Relaxed structures from a DFT study of interstitial Ru at the Lomer edge dislocation in Si (Fd-3m)

They can include metastable forms and reference structures, such as a clean host or a free molecule. Learned potentials proposed many of the starting structures, and made any amorphous part.

The defect in the dipole's cell (RuSi560, charge +1, net moment 1 μB), relaxed in r2SCAN:
561
Lattice="19.118 -19.3038 -1.9265 19.1181 19.3038 1.9234 0 0 15.3992" pbc="T T T"
Si 19.178 -17.247 -0.001
Si 21.2 -15.867 -0.002
Si 17.365 -15.842 -0.001
Si 15.886 -11.677 -0.002
Si 19.619 -11.742 -0.003
Si 23.462 -11.738 -0.003
Si 12.114 -11.553 -0.001
Si 21.544 -10.35 -0.004
Si 25.444 -10.378 -0.004
Si 10.192 -10.276 0
Si 14.043 -10.291 -0.002
Si 17.778 -10.316 -0.003
Si 8.269 -6.461 0
Si 12.114 -6.462 -0.001
Si 15.825 -6.304 -0.002
Si 19.532 -6.19 -0.004
Si 23.395 -6.18 -0.008
Si 27.356 -6.055 -0.008
Si 31.285 -6.059 -0.011
Si 10.192 -5.23 0
Si 6.486 -5.013 0
Si 13.9 -5.014 -0.001
Si 17.582 -4.81 -0.002
Si 21.402 -4.805 -0.005
Si 25.292 -4.764 -0.013
Si 33.333 -4.743 -0.003
Si 29.329 -4.609 -0.018
Si 9.001 -1.237 0
Si 11.384 -1.238 0.001
Si 5.403 -0.76 0.001
Si 14.981 -0.759 -0.001
Si 1.528 -0.705 0.001
Si 18.859 -0.703 0
Si 22.743 -0.654 0.007
Si 35.887 -0.664 -0.002
Si 26.672 -0.592 0.008
Si 31.941 -0.544 0
Si 25.668 3.839 1.831
Si 18.831 -18.591 1.923
Si 17.562 -14.486 1.923
Si 21.382 -14.497 1.922
Si 19.517 -13.109 1.922
Si 23.386 -13.139 1.922
Si 15.811 -12.99 1.923
Si 10.191 -8.995 1.924
Si 14.045 -9.006 1.923
Si 17.781 -8.98 1.922
Si 21.547 -8.96 1.921
Si 25.447 -8.944 1.921
Si 29.314 -8.94 1.921
Si 8.258 -7.735 1.925
Si 12.127 -7.736 1.924
Si 15.892 -7.618 1.923
Si 19.628 -7.559 1.921
Si 23.468 -7.579 1.92
Si 27.377 -7.499 1.92
Si 10.192 -3.985 1.925
Si 6.58 -3.712 1.925
Si 13.805 -3.714 1.924
Si 17.394 -3.452 1.923
Si 21.226 -3.434 1.921
Si 25.179 -3.378 1.913
Si 33.46 -3.345 1.924
Si 29.348 -3.167 1.902
Si 8.504 -2.47 1.925
Si 11.882 -2.471 1.925
Si 4.98 -2.092 1.925
Si 15.407 -2.092 1.923
Si 19.211 -2.048 1.924
Si 23.085 -2.032 1.914
Si 27.122 -1.999 1.887
Si 35.559 -2.019 1.923
Si 31.562 -1.902 1.922
Si 7.933 1.897 1.925
Si 12.454 1.897 1.925
Si 3.925 2.023 1.925
Si 16.467 2.024 1.924
Si 20.341 2.069 1.921
Si 34.49 2.102 1.923
Si 27.558 2.461 1.919
Si 30.96 2.493 1.926
Si 10.192 3.109 1.925
Si 6.035 3.342 1.924
Si 14.353 3.342 1.925
Si 18.311 3.442 1.925
Si 22.154 3.491 1.928
Si 32.892 3.728 1.921
Si 29.248 3.992 1.936
Si 8.254 7.476 1.923
Si 12.131 7.476 1.923
Si 16.038 7.568 1.923
Si 19.874 7.574 1.921
Si 23.599 7.645 1.92
Si 27.371 7.771 1.927
Si 10.193 8.916 1.923
Si 14.057 8.928 1.923
Si 17.95 8.963 1.923
Si 21.712 9.003 1.92
Si 25.447 9.028 1.923
Si 23.675 13.006 1.923
Si 16.108 13.137 1.924
Si 19.97 13.117 1.924
Si 18.105 14.503 1.924
Si 21.921 14.497 1.924
Si 24.116 2.104 1.967
Si 19.178 -17.247 3.847
Si 21.199 -15.867 3.847
Si 17.365 -15.842 3.846
Si 15.886 -11.677 3.847
Si 19.619 -11.742 3.847
Si 23.462 -11.738 3.847
Si 12.114 -11.553 3.847
Si 21.544 -10.35 3.846
Si 25.445 -10.377 3.847
Si 10.193 -10.275 3.849
Si 14.043 -10.292 3.847
Si 17.778 -10.317 3.847
Si 12.114 -6.463 3.849
Si 15.824 -6.305 3.848
Si 19.533 -6.192 3.846
Si 23.397 -6.179 3.846
Si 27.357 -6.056 3.847
Si 31.282 -6.055 3.847
Si 13.9 -5.014 3.849
Si 17.582 -4.811 3.847
Si 21.403 -4.807 3.846
Si 25.296 -4.764 3.846
Si 33.334 -4.744 3.848
Si 29.324 -4.602 3.847
Si 9.002 -1.236 3.849
Si 11.385 -1.238 3.85
Si 5.402 -0.76 3.85
Si 14.986 -0.758 3.848
Si 26.767 -0.753 3.848
Si 1.526 -0.704 3.85
Si 18.873 -0.699 3.847
Si 22.739 -0.672 3.843
Si 35.882 -0.662 3.847
Si 31.922 -0.538 3.847
Si 7.539 0.548 3.849
Si 12.848 0.548 3.849
Si 3.592 0.671 3.85
Si 16.802 0.671 3.848
Si 20.689 0.731 3.847
Si 34.066 0.766 3.846
Si 28.06 1.176 3.847
Si 30.46 1.262 3.847
Ru 25.805 2.539 3.843
Si 10.191 4.569 3.849
Si 6.162 4.739 3.849
Si 14.22 4.739 3.849
Si 18.11 4.811 3.849
Si 21.905 4.838 3.848
Si 32.997 5.028 3.846
Si 25.556 5.078 3.843
Si 29.277 5.254 3.846
Si 8.227 6.03 3.849
Si 12.155 6.03 3.849
Si 16.108 6.167 3.849
Si 19.962 6.212 3.849
Si 23.642 6.342 3.85
Si 27.366 6.495 3.85
Si 31.212 6.474 3.846
Si 21.716 10.333 3.848
Si 25.449 10.31 3.849
Si 14.06 10.361 3.848
Si 17.952 10.351 3.849
Si 16.033 11.734 3.849
Si 23.605 11.695 3.849
Si 12.134 11.806 3.847
Si 19.871 11.751 3.849
Si 18.284 15.873 3.849
Si 22.111 15.851 3.849
Si 20.3 17.256 3.849
Si 8.269 -6.461 3.85
Si 10.192 -5.23 3.85
Si 6.486 -5.013 3.85
Si 24.682 0.543 3.851
Si 24.113 2.103 5.728
Si 18.834 -18.591 5.773
Si 17.566 -14.487 5.771
Si 21.384 -14.497 5.772
Si 19.52 -13.109 5.771
Si 23.387 -13.139 5.772
Si 15.818 -12.989 5.773
Si 10.19 -8.998 5.775
Si 14.044 -9.007 5.773
Si 17.78 -8.981 5.772
Si 21.547 -8.96 5.772
Si 25.447 -8.944 5.773
Si 29.314 -8.94 5.773
Si 8.258 -7.735 5.776
Si 12.127 -7.737 5.774
Si 15.892 -7.619 5.773
Si 19.628 -7.56 5.772
Si 23.468 -7.579 5.773
Si 27.377 -7.499 5.774
Si 10.193 -3.985 5.774
Si 6.58 -3.711 5.774
Si 13.806 -3.713 5.772
Si 17.394 -3.452 5.77
Si 21.227 -3.433 5.769
Si 25.179 -3.378 5.779
Si 33.459 -3.344 5.771
Si 29.349 -3.167 5.793
Si 8.504 -2.47 5.774
Si 11.882 -2.47 5.774
Si 4.98 -2.092 5.775
Si 15.408 -2.091 5.772
Si 19.212 -2.047 5.771
Si 23.086 -2.031 5.776
Si 27.123 -2 5.807
Si 35.559 -2.018 5.771
Si 31.562 -1.902 5.773
Si 7.933 1.897 5.774
Si 12.454 1.897 5.773
Si 3.925 2.024 5.774
Si 16.466 2.024 5.773
Si 20.341 2.069 5.774
Si 34.49 2.102 5.769
Si 27.561 2.461 5.773
Si 30.959 2.493 5.768
Si 10.192 3.109 5.774
Si 6.035 3.342 5.774
Si 14.353 3.342 5.773
Si 18.31 3.442 5.773
Si 22.152 3.492 5.768
Si 32.892 3.729 5.772
Si 29.249 3.993 5.757
Si 8.254 7.476 5.774
Si 12.131 7.476 5.774
Si 16.038 7.568 5.774
Si 19.874 7.574 5.776
Si 23.599 7.646 5.777
Si 27.373 7.772 5.77
Si 10.193 8.917 5.774
Si 14.057 8.928 5.774
Si 17.95 8.963 5.775
Si 21.712 9.003 5.777
Si 25.447 9.028 5.774
Si 23.675 13.005 5.774
Si 16.108 13.136 5.774
Si 19.97 13.117 5.774
Si 18.105 14.502 5.774
Si 21.921 14.496 5.774
Si 25.667 3.831 5.861
Si 19.187 -17.248 7.697
Si 21.204 -15.867 7.697
Si 17.377 -15.842 7.697
Si 15.887 -11.678 7.699
Si 19.62 -11.742 7.697
Si 23.462 -11.738 7.697
Si 12.116 -11.558 7.696
Si 21.544 -10.351 7.697
Si 25.445 -10.378 7.697
Si 10.2 -10.271 7.704
Si 14.043 -10.294 7.697
Si 17.779 -10.317 7.698
Si 8.269 -6.46 7.699
Si 12.115 -6.461 7.697
Si 15.825 -6.305 7.697
Si 19.532 -6.19 7.695
Si 23.395 -6.18 7.7
Si 27.356 -6.056 7.701
Si 31.285 -6.06 7.706
Si 10.193 -5.229 7.699
Si 6.486 -5.011 7.7
Si 13.901 -5.013 7.698
Si 17.582 -4.81 7.696
Si 21.403 -4.805 7.696
Si 25.291 -4.764 7.705
Si 33.333 -4.742 7.698
Si 29.329 -4.61 7.713
Si 9.001 -1.237 7.699
Si 11.384 -1.238 7.699
Si 5.403 -0.759 7.699
Si 14.98 -0.76 7.697
Si 1.528 -0.704 7.699
Si 18.859 -0.703 7.694
Si 22.743 -0.655 7.684
Si 35.887 -0.664 7.695
Si 26.672 -0.592 7.685
Si 31.942 -0.544 7.694
Si 7.539 0.549 7.699
Si 12.845 0.548 7.698
Si 3.593 0.671 7.699
Si 16.794 0.671 7.697
Si 20.676 0.715 7.693
Si 24.57 0.77 7.664
Si 34.077 0.768 7.695
Si 28.09 1.219 7.69
Si 30.476 1.244 7.688
Si 10.193 4.569 7.699
Si 6.163 4.739 7.698
Si 14.222 4.738 7.699
Si 18.118 4.809 7.699
Si 21.928 4.828 7.701
Si 33.007 5.029 7.696
Si 29.295 5.234 7.69
Si 8.228 6.03 7.698
Si 12.157 6.029 7.698
Si 16.113 6.166 7.699
Si 19.977 6.206 7.701
Si 23.663 6.343 7.707
Si 27.412 6.519 7.706
Si 31.219 6.47 7.692
Si 21.714 10.336 7.701
Si 25.449 10.309 7.7
Si 14.06 10.361 7.7
Si 17.952 10.351 7.701
Si 16.033 11.734 7.7
Si 23.605 11.694 7.7
Si 12.133 11.806 7.701
Si 19.869 11.753 7.701
Si 18.284 15.874 7.698
Si 22.111 15.852 7.698
Si 20.299 17.256 7.698
Si 25.613 5.095 7.764
Si 18.838 -18.59 9.623
Si 17.568 -14.487 9.622
Si 21.385 -14.498 9.622
Si 19.521 -13.109 9.622
Si 23.388 -13.14 9.622
Si 15.815 -12.994 9.623
Si 10.196 -8.989 9.624
Si 14.045 -9.008 9.622
Si 17.782 -8.979 9.622
Si 21.546 -8.961 9.623
Si 25.446 -8.945 9.623
Si 29.314 -8.94 9.624
Si 8.26 -7.733 9.625
Si 12.132 -7.731 9.625
Si 15.892 -7.619 9.622
Si 19.629 -7.557 9.622
Si 23.466 -7.58 9.624
Si 27.376 -7.499 9.625
Si 10.192 -3.985 9.624
Si 6.579 -3.711 9.624
Si 13.804 -3.714 9.623
Si 17.39 -3.453 9.62
Si 21.224 -3.426 9.616
Si 25.166 -3.354 9.622
Si 33.456 -3.342 9.621
Si 29.319 -3.128 9.624
Si 8.503 -2.47 9.624
Si 11.881 -2.47 9.624
Si 4.98 -2.091 9.625
Si 15.404 -2.091 9.622
Si 19.206 -2.047 9.62
Si 23.072 -2.012 9.616
Si 35.558 -2.016 9.621
Si 27.065 -1.914 9.625
Si 31.559 -1.896 9.621
Si 7.934 1.897 9.624
Si 12.45 1.896 9.623
Si 3.929 2.023 9.624
Si 16.456 2.022 9.623
Si 20.316 2.054 9.62
Si 24.116 2.094 9.605
Si 34.508 2.099 9.62
Si 27.616 2.468 9.616
Si 30.988 2.475 9.615
Si 10.191 3.108 9.623
Si 6.036 3.342 9.623
Si 14.347 3.341 9.623
Si 18.299 3.437 9.622
Si 22.129 3.46 9.618
Si 25.706 3.726 9.636
Si 32.911 3.722 9.618
Si 29.3 3.989 9.617
Si 8.255 7.476 9.624
Si 12.132 7.475 9.624
Si 16.039 7.567 9.624
Si 19.877 7.569 9.627
Si 23.602 7.646 9.633
Si 27.382 7.776 9.637
Si 10.194 8.916 9.624
Si 14.058 8.927 9.625
Si 17.952 8.96 9.626
Si 21.712 9.002 9.627
Si 25.452 9.027 9.626
Si 23.675 13.008 9.623
Si 16.107 13.138 9.624
Si 19.968 13.12 9.624
Si 18.103 14.505 9.624
Si 21.92 14.498 9.624
Si 19.186 -17.249 11.548
Si 21.204 -15.867 11.547
Si 17.377 -15.842 11.548
Si 15.887 -11.678 11.546
Si 19.618 -11.743 11.547
Si 23.462 -11.739 11.547
Si 12.116 -11.558 11.549
Si 21.543 -10.353 11.546
Si 25.444 -10.38 11.547
Si 10.2 -10.272 11.545
Si 14.043 -10.293 11.549
Si 17.778 -10.317 11.546
Si 15.825 -6.304 11.547
Si 19.534 -6.186 11.546
Si 23.395 -6.174 11.546
Si 27.351 -6.048 11.547
Si 31.277 -6.048 11.547
Si 10.193 -5.229 11.55
Si 6.486 -5.011 11.55
Si 13.901 -5.012 11.549
Si 17.582 -4.809 11.546
Si 21.404 -4.797 11.546
Si 25.289 -4.751 11.546
Si 33.33 -4.74 11.547
Si 29.315 -4.588 11.547
Si 9.001 -1.237 11.549
Si 11.383 -1.238 11.55
Si 5.404 -0.76 11.55
Si 14.978 -0.76 11.547
Si 1.531 -0.705 11.55
Si 18.853 -0.706 11.547
Si 22.73 -0.663 11.545
Si 35.893 -0.664 11.547
Si 26.668 -0.556 11.546
Si 31.953 -0.547 11.547
Si 7.54 0.549 11.549
Si 12.844 0.548 11.549
Si 3.595 0.671 11.549
Si 16.79 0.671 11.548
Si 20.668 0.713 11.547
Si 24.541 0.768 11.547
Si 34.085 0.767 11.546
Si 28.12 1.239 11.545
Si 30.5 1.246 11.547
Si 10.192 4.568 11.549
Si 6.163 4.738 11.548
Si 14.221 4.737 11.549
Si 18.116 4.806 11.548
Si 21.931 4.813 11.547
Si 25.602 5.038 11.544
Si 33.004 5.021 11.546
Si 29.302 5.233 11.546
Si 8.228 6.029 11.548
Si 12.156 6.028 11.549
Si 16.114 6.164 11.548
Si 19.979 6.196 11.549
Si 23.674 6.321 11.548
Si 27.392 6.482 11.548
Si 31.223 6.471 11.546
Si 21.714 10.339 11.548
Si 25.449 10.313 11.548
Si 17.951 10.353 11.549
Si 16.032 11.735 11.549
Si 23.605 11.697 11.549
Si 19.868 11.755 11.549
Si 18.282 15.875 11.548
Si 22.11 15.853 11.548
Si 20.299 17.257 11.548
Si 8.269 -6.46 11.55
Si 12.115 -6.46 11.55
Si 14.061 10.358 11.552
Si 12.136 11.802 11.554
Si 18.834 -18.591 13.474
Si 17.566 -14.487 13.473
Si 21.384 -14.498 13.472
Si 19.52 -13.11 13.472
Si 23.387 -13.14 13.472
Si 15.818 -12.989 13.473
Si 10.19 -8.998 13.473
Si 14.044 -9.006 13.472
Si 17.78 -8.979 13.471
Si 21.545 -8.961 13.469
Si 25.446 -8.945 13.47
Si 29.314 -8.94 13.47
Si 8.258 -7.735 13.474
Si 12.127 -7.737 13.474
Si 15.892 -7.618 13.472
Si 19.628 -7.558 13.469
Si 23.466 -7.58 13.468
Si 27.376 -7.499 13.468
Si 10.192 -3.985 13.475
Si 6.579 -3.712 13.475
Si 13.805 -3.712 13.474
Si 17.391 -3.453 13.472
Si 21.224 -3.426 13.474
Si 25.166 -3.353 13.469
Si 33.456 -3.342 13.473
Si 29.319 -3.128 13.47
Si 8.503 -2.47 13.474
Si 11.881 -2.47 13.475
Si 4.98 -2.091 13.475
Si 15.405 -2.09 13.473
Si 19.206 -2.046 13.473
Si 23.072 -2.011 13.475
Si 35.558 -2.017 13.472
Si 27.065 -1.914 13.467
Si 31.559 -1.896 13.472
Si 7.934 1.897 13.474
Si 12.45 1.896 13.474
Si 3.929 2.023 13.474
Si 16.456 2.022 13.473
Si 20.316 2.054 13.473
Si 24.115 2.094 13.488
Si 34.508 2.099 13.472
Si 27.616 2.467 13.474
Si 30.988 2.475 13.479
Si 10.191 3.108 13.474
Si 6.036 3.342 13.474
Si 14.347 3.341 13.474
Si 18.299 3.437 13.474
Si 22.129 3.46 13.478
Si 25.706 3.725 13.451
Si 32.911 3.722 13.475
Si 29.3 3.989 13.475
Si 8.255 7.474 13.473
Si 12.133 7.474 13.473
Si 16.041 7.564 13.473
Si 19.877 7.569 13.47
Si 23.602 7.646 13.462
Si 27.381 7.775 13.459
Si 10.194 8.914 13.473
Si 14.061 8.923 13.474
Si 17.952 8.96 13.472
Si 21.712 9.002 13.47
Si 25.452 9.027 13.471
Si 23.674 13.008 13.473
Si 16.105 13.139 13.474
Si 19.967 13.121 13.473
Si 18.102 14.505 13.473
Si 21.92 14.498 13.473
Si 25.613 5.094 15.321
Si 7.539 0.548 15.399
Si 12.845 0.548 15.399
Si 3.593 0.671 15.4
Si 16.794 0.671 15.399
Si 20.676 0.716 15.401
Si 24.57 0.771 15.432
Si 34.077 0.768 15.397
Si 28.089 1.22 15.402
Si 30.475 1.245 15.406
Si 10.193 4.568 15.399
Si 6.163 4.738 15.398
Si 14.223 4.737 15.399
Si 18.118 4.809 15.398
Si 21.928 4.827 15.394
Si 33.007 5.028 15.396
Si 29.295 5.233 15.402
Si 8.228 6.029 15.398
Si 12.157 6.028 15.399
Si 16.114 6.165 15.399
Si 19.977 6.205 15.396
Si 23.664 6.343 15.39
Si 27.412 6.518 15.391
Si 31.219 6.47 15.4
Si 21.714 10.336 15.395
Si 25.449 10.309 15.397
Si 14.061 10.358 15.395
Si 17.952 10.352 15.397
Si 16.033 11.735 15.397
Si 23.605 11.695 15.397
Si 12.136 11.803 15.393
Si 19.869 11.753 15.397
Si 18.283 15.874 15.399
Si 22.11 15.853 15.399
Si 20.299 17.257 15.398
